Relaxed crystal structures

Sr7PbO8 (Fm-3m), relaxed in r2SCAN+rVV10:
{"group": "Fm-3m", "cell": {"a": 10.291}, "sites": [["Pb", "4a", 0, 0, 0], ["Sr", "4b", 0.5, 0.5, 0.5], ["Sr", "24d", 0, 0.25, 0.25], ["O", "8c", 0.25, 0.25, 0.25], ["O", "24e", 0.2542, 0, 0]]}

Sr2MgO2Te (P4/mmm), relaxed in r2SCAN+rVV10:
{"group": "P4/mmm", "cell": {"a": 4.096, "c": 6.923}, "sites": [["Sr", "2h", 0.5, 0.5, 0.229], ["Mg", "1a", 0, 0, 0], ["O", "2f", 0, 0.5, 0], ["Te", "1b", 0, 0, 0.5]]}

Sr4Ga2O6Te (I4/mmm), relaxed in r2SCAN+rVV10:
{"group": "I4/mmm", "cell": {"a": 3.894, "c": 27.393}, "sites": [["Sr", "4e", 0, 0, 0.4295], ["Sr", "4e", 0, 0, 0.2995], ["Ga", "4e", 0, 0, 0.1426], ["O", "4e", 0, 0, 0.2107], ["O", "8g", 0, 0.5, 0.1298], ["Te", "2a", 0, 0, 0]]}

Sr4Sc2O6Te (I4/mmm), relaxed in r2SCAN+rVV10:
{"group": "I4/mmm", "cell": {"a": 4.083, "c": 26.944}, "sites": [["Sr", "4e", 0, 0, 0.4302], ["Sr", "4e", 0, 0, 0.3001], ["Sc", "4e", 0, 0, 0.1385], ["O", "4e", 0, 0, 0.2114], ["O", "8g", 0, 0.5, 0.1268], ["Te", "2a", 0, 0, 0]]}
